Relaxed structures from a DFT study of the gas-phase oxidative addition Ru(CO)3 + SiH2Cl2 → Ru(SiH2Cl)Cl(CO)3

They can include metastable forms and fragments. Learned potentials proposed many of the starting structures.

The reactants' complex (3 C, 2 Cl, 2 H, 3 O, 1 Ru and 1 Si atoms, singlet), relaxed in ωB97X-D3(BJ):
12
pbc="F F F"
Ru 0.967 -0.113 0.552
C 1.748 0.371 2.145
O 2.263 0.705 3.115
C 1.993 -1.734 0.587
O 2.458 -2.771 0.729
C -0.665 0.626 1.213
O -1.648 0.9 1.739
Cl 0.326 -0.462 -1.828
Si -1.477 0.548 -2.079
H -1.692 0.61 -3.535
H -1.332 1.859 -1.431
Cl -2.941 -0.539 -1.209
